Relaxed structures from a DFT study of these cases:
- HfCl4 adsorbed on a full inhibitor layer of butyltrihydroxysilane (bound by Si(nBu)(OH)3 → SiC4H11O3* + ½ H2; 5.4 per nm²) on bare W(110)
- the reaction [C4H11O3Si]H* + HfCl4 → [C4H11O3Si]HfCl3* + HCl at a full inhibitor layer of butyltrihydroxysilane (bound by Si(nBu)(OH)3 → SiC4H11O3* + ½ H2; 5.4 per nm²) on bare W(110)
- the reaction HfCl4 → HfCl3* + Cl* at a full inhibitor layer of butyltrihydroxysilane (bound by Si(nBu)(OH)3 → SiC4H11O3* + ½ H2; 5.4 per nm²) on bare W(110)
- HfCl4 adsorbed on a full inhibitor layer of butyltrihydroxysilane (bound by Si(nBu)(OH)3 → SiC4H11O3* + ½ H2; 5.4 per nm²), less one molecule per cell, on bare W(110)
- the reaction [C4H10O3Si]H* + HfCl4 → [C4H10O3Si]HfCl3* + HCl at a full inhibitor layer of butyltrihydroxysilane (bound by Si(nBu)(OH)3 → SiC4H11O3* + ½ H2; 5.4 per nm²), less one molecule per cell, on bare W(110)
- the reaction HfCl4 → HfCl3* + Cl* at a full inhibitor layer of butyltrihydroxysilane (bound by Si(nBu)(OH)3 → SiC4H11O3* + ½ H2; 5.4 per nm²), less one molecule per cell, on bare W(110)

They can include metastable forms and reference structures, such as a clean host or a free molecule. Learned potentials proposed many of the starting structures, and made any amorphous part.

A slab (C28H77O21Si7W84), relaxed in r2SCAN+rVV10 with the first 42 atoms held:
217
Lattice="12.9382 0 0 -5.9863 11.47 0 0 0 30" pbc="T T F"
W 3.862 0.273 6
W 11.586 0.819 6
W 6.373 1.365 6
W 1.159 1.912 6
W 8.883 2.458 6
W 3.669 3.004 6
W -1.545 3.55 6
W 6.179 4.096 6
W 0.965 4.643 6
W 8.69 5.189 6
W 3.476 5.735 6
W -1.738 6.281 6
W 5.986 6.827 6
W 0.772 7.374 6
W 8.497 7.92 6
W 3.283 8.466 6
W -1.931 9.012 6
W 5.793 9.558 6
W 0.579 10.104 6
W -4.635 10.651 6
W 3.09 11.197 6
W 0 0 8.235
W 7.724 0.546 8.235
W 2.51 1.092 8.235
W 10.235 1.639 8.235
W 5.021 2.185 8.235
W -0.193 2.731 8.235
W 7.531 3.277 8.235
W 2.317 3.823 8.235
W 10.042 4.37 8.235
W 4.828 4.916 8.235
W -0.386 5.462 8.235
W 7.338 6.008 8.235
W 2.124 6.554 8.235
W -3.09 7.101 8.235
W 4.635 7.647 8.235
W -0.579 8.193 8.235
W 7.145 8.739 8.235
W 1.931 9.285 8.235
W -3.283 9.832 8.235
W 4.441 10.378 8.235
W -0.772 10.924 8.235
W 3.851 0.255 10.468
W 11.585 0.809 10.45
W 6.388 1.367 10.466
W 1.168 1.923 10.451
W 8.895 2.467 10.469
W 3.68 3 10.455
W -1.537 3.553 10.471
W 6.19 4.099 10.464
W 0.978 4.658 10.455
W 8.696 5.19 10.482
W 3.479 5.741 10.467
W -1.744 6.281 10.476
W 5.982 6.83 10.465
W 0.763 7.377 10.479
W 8.498 7.925 10.487
W 3.271 8.473 10.463
W -1.946 8.994 10.489
W 5.773 9.548 10.455
W 0.572 10.102 10.473
W -4.638 10.643 10.468
W 3.088 11.203 10.49
W 12.927 0.018 12.575
W 7.76 0.568 12.635
W 2.512 1.074 12.639
W 5.052 2.153 12.597
W -0.159 2.708 12.561
W 4.843 4.896 12.63
W 7.276 6.022 12.64
W 7.102 8.79 12.639
W -0.777 10.901 12.626
W 10.294 1.679 12.717
W 7.538 3.307 12.708
W 2.353 3.792 12.651
W 10.067 4.378 12.67
W -0.323 5.426 12.664
W 2.144 6.562 12.65
W -3.133 7.096 12.745
W 4.61 7.652 12.692
W -0.63 8.155 12.661
W 1.879 9.276 12.708
W 4.417 10.41 12.661
W -3.323 9.835 12.761
O 10.368 1.762 14.824
O 7.384 3.268 14.82
O 0.07 5.014 14.808
O 4.639 7.555 14.772
O 1.765 9.338 14.818
O 2.696 1.155 14.923
O 5.13 2.038 14.908
O 2.446 3.779 14.859
O 10.147 4.377 14.944
O 4.882 4.64 14.911
O 7.082 6.203 14.875
O 2.243 6.464 14.924
O -3.469 6.901 14.887
O 7.018 8.785 14.891
O -3.389 9.913 14.873
O 4.108 10.513 14.917
O -0.568 10.928 14.899
O 7.948 0.723 14.99
H 7.736 1.715 15.019
H 3.925 4.305 14.987
H 8.071 6.512 14.954
O -0.772 8.437 15.048
H -1.692 8.801 15.012
H 5.682 0.381 15.093
H 4.193 1.794 15.117
H 2.292 2.043 15.101
H 3.16 6.817 15.105
H 7.97 8.87 15.122
H 3.399 9.831 15.051
H -0.135 0.294 15.21
H 10.194 3.41 15.184
Si 5.914 3.433 15.435
Si 1.598 5.024 15.443
Si 6.11 7.464 15.395
Si 9.559 0.534 15.455
H -0.578 5.415 15.469
Si 0.342 9.648 15.465
Si -3.803 11.214 15.729
Si -2.916 5.748 15.867
H -1.13 7.077 15.971
C 0.413 0.097 16.148
O -1.408 6.22 16.377
H 6.879 10.691 16.585
H -0.67 1.821 16.89
H 1.056 2.06 16.889
C 0.279 1.309 17.091
H -2.155 10.73 17.148
H 8.019 5.465 17.234
C 5.992 7.415 17.244
O -2.997 11.192 17.166
C 9.732 0.46 17.299
C 5.907 3.399 17.29
C 1.374 4.936 17.288
C 0.374 9.772 17.331
H 3.822 2.821 17.372
H 0.385 4.485 17.439
H 4.094 8.463 17.375
H 10.757 0.12 17.482
C 9.087 5.529 17.45
H 5.643 6.41 17.522
H 5.423 0.265 17.552
H 7.157 0.28 17.637
H 6.364 2.449 17.594
H 2.08 4.214 17.702
H 6.559 4.181 17.688
H 4.121 4.521 17.689
H 0.735 6.963 17.666
H 6.993 7.51 17.675
H -0.453 9.153 17.708
H 1.283 9.275 17.693
H 5.49 9.466 17.68
H 3.112 11.124 17.687
H 8.517 2.193 17.8
H 10.236 2.499 17.756
C 4.503 3.512 17.886
H 9.357 4.572 17.91
C 5.075 8.47 17.868
C 0.295 11.177 17.946
H 2.434 6.692 18
H -3.79 7.641 17.951
C 9.488 1.757 18.067
C 1.438 6.237 18.087
C 9.369 6.678 18.432
C 0.351 0.925 18.567
H -2.497 6.71 18.659
H 12.483 0.212 18.783
H 1.287 0.393 18.756
H -0.661 2.711 19.28
H 1.093 2.795 19.372
C 4.427 3.232 19.385
C 4.897 8.277 19.37
C 0.239 2.127 19.494
H 7.522 6.45 19.515
H 4.337 7.351 19.546
C 0.205 11.16 19.474
C 9.558 1.577 19.579
H 4.772 2.209 19.57
H 0.134 5.495 19.615
C 1.098 6.014 19.557
H 3.224 9.642 19.589
H -1.378 9.668 19.647
H 3.377 3.257 19.698
C 8.585 6.585 19.737
H -1.95 11.331 19.664
H 10.533 1.155 19.841
H 5.88 8.128 19.832
H 6.382 0.7 19.853
H 8.815 0.833 19.882
H 4.789 10.359 19.942
H 1.008 10.529 19.871
H 6.29 4.189 19.974
H 1.836 5.33 19.996
H 0.278 7.976 19.963
C 4.198 9.447 20.044
C -1.142 10.676 19.998
H 8.37 3.312 20.096
H 10.106 3.61 20.095
H 4.879 5.236 20.076
H -4.456 8.724 20.078
C 5.229 4.212 20.23
C 9.338 2.872 20.344
H 8.894 5.686 20.28
H 1.994 7.829 20.335
C 1.039 7.302 20.364
H 0.198 1.825 20.543
C 8.777 7.816 20.613
H -3.112 7.935 20.899
H 4.041 9.268 21.11
H -1.157 10.648 21.089
H 5.143 3.986 21.294
H 9.367 2.716 21.425
H 0.796 7.111 21.412
H 8.185 7.757 21.529

A slab (C28H77O21Si7W84), relaxed in r2SCAN+rVV10 with the first 42 atoms held:
217
Lattice="12.9382 0 0 -5.9863 11.47 0 0 0 30" pbc="T T F"
W 3.862 0.273 6
W 11.586 0.819 6
W 6.373 1.365 6
W 1.159 1.912 6
W 8.883 2.458 6
W 3.669 3.004 6
W -1.545 3.55 6
W 6.179 4.096 6
W 0.965 4.643 6
W 8.69 5.189 6
W 3.476 5.735 6
W -1.738 6.281 6
W 5.986 6.827 6
W 0.772 7.374 6
W 8.497 7.92 6
W 3.283 8.466 6
W -1.931 9.012 6
W 5.793 9.558 6
W 0.579 10.104 6
W -4.635 10.651 6
W 3.09 11.197 6
W 0 0 8.235
W 7.724 0.546 8.235
W 2.51 1.092 8.235
W 10.235 1.639 8.235
W 5.021 2.185 8.235
W -0.193 2.731 8.235
W 7.531 3.277 8.235
W 2.317 3.823 8.235
W 10.042 4.37 8.235
W 4.828 4.916 8.235
W -0.386 5.462 8.235
W 7.338 6.008 8.235
W 2.124 6.554 8.235
W -3.09 7.101 8.235
W 4.635 7.647 8.235
W -0.579 8.193 8.235
W 7.145 8.739 8.235
W 1.931 9.285 8.235
W -3.283 9.832 8.235
W 4.441 10.378 8.235
W -0.772 10.924 8.235
W 11.586 0.81 10.45
W 3.684 3.009 10.447
W 3.851 0.255 10.47
W 6.389 1.372 10.469
W 1.175 1.923 10.455
W 8.895 2.468 10.467
W -1.534 3.55 10.475
W 6.191 4.1 10.473
W 0.977 4.656 10.463
W 8.695 5.183 10.476
W 3.475 5.735 10.466
W -1.741 6.278 10.477
W 5.983 6.828 10.464
W 0.759 7.376 10.473
W 8.497 7.924 10.495
W 3.267 8.476 10.459
W -1.947 8.997 10.487
W 5.777 9.548 10.463
W 0.567 10.106 10.475
W -4.646 10.633 10.453
W 3.092 11.205 10.486
W 0.008 0.01 12.581
W 7.765 0.576 12.625
W 2.5 1.069 12.571
W 5.012 2.144 12.623
W -0.143 2.7 12.57
W 4.845 4.897 12.627
W 2.126 6.563 12.637
W -0.765 10.909 12.63
W 10.299 1.676 12.719
W 7.531 3.31 12.705
W 2.356 3.785 12.696
W 10.07 4.369 12.665
W -0.324 5.419 12.684
W 7.274 6.032 12.684
W -3.125 7.083 12.691
W 4.593 7.653 12.672
W -0.629 8.154 12.656
W 7.109 8.793 12.654
W 1.88 9.285 12.694
W 4.422 10.417 12.658
W -3.302 9.844 12.796
O 4.552 7.515 14.744
O 10.368 1.756 14.84
O 7.366 3.262 14.809
O 2.52 3.903 14.815
O 7.084 6.246 14.788
O 2.218 6.555 14.846
O 1.791 9.301 14.81
O -3.151 9.727 14.815
O 5.043 2.12 14.872
O 10.149 4.341 14.935
O 4.906 4.692 14.928
O 0.096 5.033 14.892
H 8.403 6.761 14.908
O -3.498 6.875 14.925
O 6.851 8.769 14.93
O 4.097 10.503 14.933
H 6.237 0.194 15.041
O 7.948 0.764 15.029
H 7.757 1.772 15.025
H 3.924 4.363 14.983
H 3.155 6.915 15.02
O -0.819 8.422 14.991
H -1.74 8.861 14.995
H 6.284 9.555 14.996
H 3.368 9.829 15.046
O -0.391 10.925 14.987
H 0.263 0.061 15.196
H 4.149 1.94 15.224
H 10.205 3.363 15.156
Si 5.898 3.452 15.436
Si 1.653 5.111 15.438
Si 6.034 7.346 15.369
Si 9.561 0.533 15.48
H -0.558 5.447 15.537
Si 0.365 9.508 15.496
H 4.235 0.184 15.828
Si -2.953 5.669 15.895
H -1.245 7.1 15.947
Si -3.615 10.63 16.077
O 3.364 0.487 16.156
C -5.342 11.329 16.213
O -1.481 6.236 16.367
H 1.25 1.893 16.643
H 6.943 10.571 16.661
H -0.453 1.579 16.916
C 0.549 1.149 17.036
H 7.953 5.384 17.159
C 5.925 7.249 17.219
C 9.765 0.4 17.32
C 5.951 3.25 17.281
C 1.834 5.124 17.286
H 6.352 2.235 17.416
H 3.811 2.904 17.361
C 9.01 5.389 17.434
H 2.804 5.625 17.427
C 0.408 9.495 17.361
O -3.261 9.632 17.352
H 10.786 0.02 17.463
H 5.765 6.202 17.506
H 3.857 7.852 17.454
H 2.01 4.087 17.585
H 6.904 7.527 17.629
H 4.993 9.171 17.579
H 7.036 0.055 17.746
H 6.681 3.917 17.744
H -0.395 8.825 17.693
H 1.349 9.035 17.687
H 3.126 11.069 17.692
H -0.689 11.334 17.705
H 10.304 2.423 17.804
H 9.225 4.392 17.834
H 0.535 6.755 17.892
C 4.842 8.121 17.858
H 8.593 2.097 18.007
C 4.594 3.359 17.978
C 0.236 10.859 18.048
H 4.336 4.418 18.072
H -3.815 7.458 18.054
C 9.591 1.665 18.156
H -0.103 5.174 18.244
C 0.823 5.758 18.238
H -3.29 10.031 18.225
C 0.813 0.91 18.521
C 9.288 6.467 18.491
H 1.856 0.593 18.66
H -2.588 6.45 18.762
H 0.185 0.077 18.864
H 1.236 2.945 19.106
H -0.464 2.51 19.228
H 4.687 1.639 19.253
C 0.553 2.139 19.377
C 4.542 2.719 19.362
C 4.818 8.005 19.379
H 7.388 6.249 19.485
C 9.818 1.42 19.644
H 2.292 6.451 19.64
H 2.761 8.635 19.635
H -1.383 9.258 19.633
C 0.196 10.762 19.576
C 1.363 5.87 19.659
H 4.658 6.954 19.651
H 10.793 0.934 19.775
H 3.538 2.854 19.778
C 8.447 6.328 19.755
H 5.805 8.271 19.773
H 3.937 9.936 19.814
H 1.025 10.134 19.92
H -1.94 10.914 19.898
H 6.353 0.284 20.007
H 9.071 0.703 20.004
H 6.59 3.096 19.978
H 1.639 4.875 20.026
C 3.753 8.879 20.024
H 10.479 3.431 20.127
C -1.125 10.211 20.102
H 8.372 8.445 20.213
C 5.573 3.284 20.329
H 8.702 5.393 20.264
H 0.088 7.513 20.263
H 0.686 1.933 20.442
H 8.766 3.144 20.425
H 5.458 4.368 20.435
C 9.757 2.688 20.481
C 0.365 6.514 20.611
H -0.554 5.922 20.674
C 8.651 7.505 20.7
H -3.238 7.591 20.997
H 3.721 8.754 21.109
H -1.095 10.049 21.181
H 5.479 2.839 21.321
H 9.974 2.49 21.533
H 0.769 6.613 21.62
H 8.052 7.409 21.607

A slab (C28H77O21Si7W84), relaxed in r2SCAN+rVV10 with the first 42 atoms held:
217
Lattice="12.9382 0 0 -5.9863 11.47 0 0 0 30" pbc="T T F"
W 3.862 0.273 6
W 11.586 0.819 6
W 6.373 1.365 6
W 1.159 1.912 6
W 8.883 2.458 6
W 3.669 3.004 6
W -1.545 3.55 6
W 6.179 4.096 6
W 0.965 4.643 6
W 8.69 5.189 6
W 3.476 5.735 6
W -1.738 6.281 6
W 5.986 6.827 6
W 0.772 7.374 6
W 8.497 7.92 6
W 3.283 8.466 6
W -1.931 9.012 6
W 5.793 9.558 6
W 0.579 10.104 6
W -4.635 10.651 6
W 3.09 11.197 6
W 0 0 8.235
W 7.724 0.546 8.235
W 2.51 1.092 8.235
W 10.235 1.639 8.235
W 5.021 2.185 8.235
W -0.193 2.731 8.235
W 7.531 3.277 8.235
W 2.317 3.823 8.235
W 10.042 4.37 8.235
W 4.828 4.916 8.235
W -0.386 5.462 8.235
W 7.338 6.008 8.235
W 2.124 6.554 8.235
W -3.09 7.101 8.235
W 4.635 7.647 8.235
W -0.579 8.193 8.235
W 7.145 8.739 8.235
W 1.931 9.285 8.235
W -3.283 9.832 8.235
W 4.441 10.378 8.235
W -0.772 10.924 8.235
W 3.851 0.255 10.467
W 11.585 0.809 10.451
W 6.388 1.368 10.466
W 1.168 1.923 10.451
W 8.895 2.467 10.469
W 3.68 3 10.455
W -1.538 3.553 10.471
W 6.19 4.099 10.464
W 0.978 4.658 10.455
W 8.696 5.19 10.482
W 3.479 5.741 10.467
W -1.744 6.281 10.475
W 5.982 6.829 10.466
W 0.763 7.377 10.479
W 8.498 7.925 10.488
W 3.271 8.473 10.464
W -1.945 8.995 10.489
W 5.774 9.548 10.456
W 0.572 10.102 10.472
W -4.638 10.643 10.47
W 3.089 11.203 10.49
W 12.927 0.018 12.576
W 7.759 0.568 12.635
W 2.512 1.074 12.638
W 5.052 2.152 12.597
W -0.159 2.708 12.561
W 4.842 4.896 12.629
W 7.275 6.021 12.641
W 7.101 8.789 12.641
W -0.777 10.902 12.624
W 10.294 1.679 12.715
W 7.538 3.307 12.707
W 2.353 3.791 12.65
W 10.066 4.377 12.669
W -0.323 5.426 12.662
W 2.143 6.562 12.651
W -3.133 7.097 12.743
W 4.609 7.652 12.693
W -0.63 8.155 12.663
W 1.88 9.277 12.706
W 4.417 10.41 12.661
W -3.323 9.835 12.763
O 10.368 1.764 14.823
O 7.383 3.266 14.822
O 0.068 5.003 14.803
O 4.634 7.555 14.77
O 1.769 9.34 14.817
O 2.696 1.161 14.926
O 5.128 2.036 14.907
O 2.446 3.777 14.86
O 10.147 4.377 14.945
O 4.882 4.639 14.911
O 7.079 6.2 14.881
O 2.238 6.462 14.925
O -3.469 6.903 14.882
O 7.013 8.781 14.903
O -3.394 9.915 14.877
O 4.109 10.514 14.918
O -0.566 10.929 14.889
O 7.947 0.723 14.984
H 7.733 1.714 15.016
H 3.926 4.305 14.987
H 8.066 6.511 14.957
O -0.767 8.439 15.038
H -1.687 8.801 15
H 5.67 0.384 15.092
H 4.191 1.791 15.117
H 2.293 2.053 15.098
H 3.156 6.816 15.106
H 7.966 8.864 15.131
H 3.398 9.833 15.051
H -0.143 0.317 15.189
H 10.194 3.41 15.184
Si 5.912 3.43 15.435
Si 1.595 5.02 15.442
Si 6.103 7.458 15.4
Si 9.557 0.536 15.452
H -0.578 5.409 15.463
Si 0.345 9.653 15.461
Si -3.811 11.22 15.725
Si -2.91 5.753 15.861
H -1.12 7.078 15.953
C 0.401 0.109 16.128
O -1.4 6.225 16.366
H 6.857 10.703 16.555
H -0.68 1.833 16.871
H 1.046 2.064 16.887
C 0.264 1.316 17.079
C 5.955 7.39 17.246
H -2.231 10.64 17.189
O -3.012 11.198 17.166
C 9.714 0.468 17.297
H 3.81 2.807 17.346
C 5.894 3.399 17.291
C 1.363 4.937 17.287
H 8.041 5.427 17.257
C 0.372 9.777 17.325
H 0.369 4.497 17.433
H 4.109 8.528 17.363
H 10.731 0.116 17.499
H 5.387 0.252 17.541
C 9.108 5.551 17.454
H 5.547 6.399 17.493
H 7.123 0.295 17.637
H 6.355 2.454 17.603
H 10.239 2.505 17.743
H 2.059 4.208 17.706
H 6.532 4.19 17.694
H 4.097 4.509 17.665
H 0.745 6.972 17.655
H 6.948 7.421 17.703
H -0.447 9.145 17.699
H 1.286 9.293 17.69
H 5.547 9.455 17.716
H 3.077 11.146 17.684
H 8.516 2.226 17.752
C 4.481 3.503 17.869
H 9.434 4.629 17.948
H -3.877 7.681 17.871
C 5.08 8.477 17.874
C 0.267 11.18 17.941
C 9.474 1.778 18.046
H 2.438 6.683 17.999
C 1.437 6.239 18.082
C 9.351 6.752 18.383
C 0.321 0.926 18.554
H -2.514 6.851 18.576
H 12.45 0.214 18.759
H 1.254 0.392 18.751
H -0.701 2.705 19.269
H 1.052 2.796 19.369
C 4.383 3.225 19.367
C 4.862 8.263 19.369
C 0.2 2.124 19.485
H 7.558 6.438 19.539
H 4.267 7.353 19.513
C 0.168 11.158 19.468
C 9.506 1.613 19.561
H 4.72 2.201 19.558
H 0.119 5.512 19.605
C 1.087 6.025 19.552
H -1.402 9.65 19.611
H 3.229 9.679 19.569
H 3.329 3.256 19.663
C 8.614 6.668 19.716
H -1.989 11.307 19.655
H 5.828 8.072 19.849
H 6.329 0.698 19.853
H 8.737 0.89 19.855
H 10.463 1.169 19.851
H 0.27 7.99 19.948
H 0.977 10.535 19.868
H 8.359 3.394 20.015
H 6.245 4.155 20.002
H 4.853 5.232 20.039
H 1.818 5.338 19.997
H -4.59 8.807 19.954
C 4.184 9.443 20.047
H 4.807 10.337 19.979
C -1.176 10.654 19.98
H 10.103 3.63 20.085
C 5.177 4.203 20.221
C 9.3 2.922 20.307
H 9.011 5.826 20.292
H 1.985 7.842 20.324
C 1.029 7.316 20.354
H 0.157 1.818 20.533
C 8.739 7.955 20.519
H -3.154 8.172 20.751
H 3.989 9.25 21.104
H -1.193 10.606 21.071
H 5.05 3.996 21.285
H 9.278 2.775 21.389
H 0.782 7.13 21.401
H 8.194 7.899 21.464

A slab (C28H77O21Si7W84), relaxed in r2SCAN+rVV10 with the first 42 atoms held:
217
Lattice="12.9382 0 0 -5.9863 11.47 0 0 0 30" pbc="T T F"
W 3.862 0.273 6
W 11.586 0.819 6
W 6.373 1.365 6
W 1.159 1.912 6
W 8.883 2.458 6
W 3.669 3.004 6
W -1.545 3.55 6
W 6.179 4.096 6
W 0.965 4.643 6
W 8.69 5.189 6
W 3.476 5.735 6
W -1.738 6.281 6
W 5.986 6.827 6
W 0.772 7.374 6
W 8.497 7.92 6
W 3.283 8.466 6
W -1.931 9.012 6
W 5.793 9.558 6
W 0.579 10.104 6
W -4.635 10.651 6
W 3.09 11.197 6
W 0 0 8.235
W 7.724 0.546 8.235
W 2.51 1.092 8.235
W 10.235 1.639 8.235
W 5.021 2.185 8.235
W -0.193 2.731 8.235
W 7.531 3.277 8.235
W 2.317 3.823 8.235
W 10.042 4.37 8.235
W 4.828 4.916 8.235
W -0.386 5.462 8.235
W 7.338 6.008 8.235
W 2.124 6.554 8.235
W -3.09 7.101 8.235
W 4.635 7.647 8.235
W -0.579 8.193 8.235
W 7.145 8.739 8.235
W 1.931 9.285 8.235
W -3.283 9.832 8.235
W 4.441 10.378 8.235
W -0.772 10.924 8.235
W 3.851 0.256 10.469
W 11.586 0.81 10.452
W 6.386 1.368 10.467
W 1.169 1.923 10.454
W 8.896 2.467 10.472
W 3.679 3 10.456
W -1.536 3.553 10.475
W 6.191 4.097 10.463
W 0.976 4.658 10.46
W 8.697 5.189 10.483
W 3.478 5.739 10.463
W -1.741 6.277 10.482
W 5.983 6.829 10.462
W 0.761 7.377 10.477
W 8.5 7.924 10.483
W 3.271 8.474 10.46
W -1.945 8.993 10.487
W 5.774 9.55 10.452
W 0.571 10.103 10.472
W -4.638 10.643 10.467
W 3.089 11.204 10.488
W -0.011 0.02 12.578
W 7.754 0.569 12.634
W 2.513 1.076 12.643
W 5.049 2.15 12.6
W -0.158 2.71 12.568
W 4.844 4.896 12.626
W 7.274 6.02 12.639
W 2.146 6.566 12.642
W 7.103 8.787 12.63
W -0.779 10.9 12.628
W 10.292 1.679 12.722
W 7.535 3.308 12.71
W 2.349 3.792 12.658
W 10.071 4.375 12.675
W -0.317 5.422 12.684
W -3.134 7.094 12.743
W 4.616 7.656 12.682
W -0.631 8.153 12.66
W 1.881 9.279 12.699
W 4.416 10.412 12.658
W -3.323 9.835 12.753
O 10.338 1.753 14.832
O 7.371 3.272 14.828
O 2.478 3.812 14.843
O 4.645 7.571 14.767
O 1.773 9.331 14.805
O 5.129 2.04 14.92
H 3.91 4.298 14.947
O 10.145 4.367 14.942
O 4.873 4.644 14.873
O 0.126 5.03 14.912
O 7.065 6.211 14.89
O 2.279 6.515 14.868
O -3.491 6.894 14.873
O 7.029 8.791 14.859
O -3.417 9.9 14.863
O 4.095 10.512 14.921
O -0.557 10.915 14.905
O 7.916 0.721 14.967
O 2.694 1.143 14.966
H 7.706 1.713 15.008
H 8.058 6.515 14.956
O -0.77 8.439 15.039
H -1.682 8.817 14.984
H 12.683 0.068 15.121
H 5.693 0.366 15.097
H 4.198 1.79 15.144
H 2.272 2.02 15.132
H 3.196 6.88 15.056
H 7.983 8.884 15.091
H 3.391 9.822 15.051
H 10.183 3.401 15.186
Si 5.897 3.448 15.435
Si 6.115 7.49 15.396
Si 9.52 0.525 15.45
Si 1.681 5.083 15.453
Si 0.359 9.636 15.471
H -0.534 5.447 15.554
Si -3.866 11.196 15.714
Si -2.933 5.743 15.852
H -1.162 7.1 15.94
C 0.327 0.07 16.06
H 0.432 2.243 16.194
O -1.439 6.248 16.359
H 6.867 10.711 16.647
C 0.078 1.394 16.798
H 11.938 1.55 16.864
H -2.41 10.465 17.223
O -3.138 11.09 17.188
H 5.265 0.08 17.323
C 9.586 0.441 17.305
H 3.683 3.154 17.252
C 5.82 3.54 17.289
C 1.89 5.083 17.299
H 8.018 5.372 17.262
C 6.019 7.545 17.25
C 0.416 9.707 17.341
H 2.951 5.344 17.438
C 9.084 5.529 17.444
H 4.733 9.276 17.429
H 3.874 7.757 17.451
H 10.558 0.021 17.59
H 1.811 4.046 17.643
H 5.863 4.602 17.558
H 6.055 6.524 17.645
H 6.923 8.034 17.634
H 2.859 11.171 17.632
H 8.455 2.25 17.683
H 6.707 3.088 17.739
H -0.247 8.901 17.688
H 1.414 9.415 17.681
H 10.183 2.453 17.783
H -3.888 7.669 17.819
C 4.785 8.252 17.814
H 4.631 1.831 17.859
C 4.548 2.919 17.881
H 9.443 4.623 17.944
H 1.096 7.017 17.857
C 9.37 1.762 18.038
C -0.04 11.026 17.996
H 6.801 0.232 18.118
H 1.752 1.667 18.15
H -0.018 5.701 18.092
C 0.678 1.459 18.204
C 1.034 5.976 18.193
C 9.32 6.747 18.354
H -0.087 3.46 18.597
H -2.546 6.836 18.56
H 0.605 0.47 18.671
C -0.022 2.484 19.085
H -1.473 10.02 19.247
H -1.041 2.164 19.303
C 4.253 3.37 19.31
H 3.981 4.432 19.304
C 4.778 8.273 19.339
C -0.744 10.835 19.343
H 7.501 6.561 19.496
H 2.64 8.513 19.543
H 4.653 0.257 19.576
C 9.301 1.596 19.552
H 3.537 10.027 19.627
H 3.369 2.833 19.673
C 1.422 5.898 19.666
C 8.571 6.706 19.68
H 4.824 7.239 19.706
H 5.694 8.759 19.695
H 8.424 0.988 19.798
H 2.42 6.326 19.808
H 10.167 1.013 19.888
H -4.471 8.859 19.928
C 3.559 8.974 19.915
H 0.494 2.62 20.038
H 8.397 3.519 19.956
H 6.245 3.833 20.029
H 1.501 4.847 19.961
H 10.149 3.506 20.13
H 5.797 2.141 20.229
H 0.244 7.633 20.224
C 9.242 2.919 20.298
C 5.417 3.165 20.271
H 8.905 5.836 20.255
H 0.885 9.718 20.253
H -0.558 6.095 20.517
C -4.151 7.978 20.491
C 0.204 10.534 20.496
C 0.408 6.605 20.555
H -3.091 8.111 20.729
H 0.816 11.407 20.736
H 3.533 8.926 21.006
H 5.121 3.371 21.301
H 9.133 2.774 21.375
H 8.234 7.96 21.431
H -0.341 10.254 21.4
H 0.729 6.639 21.598
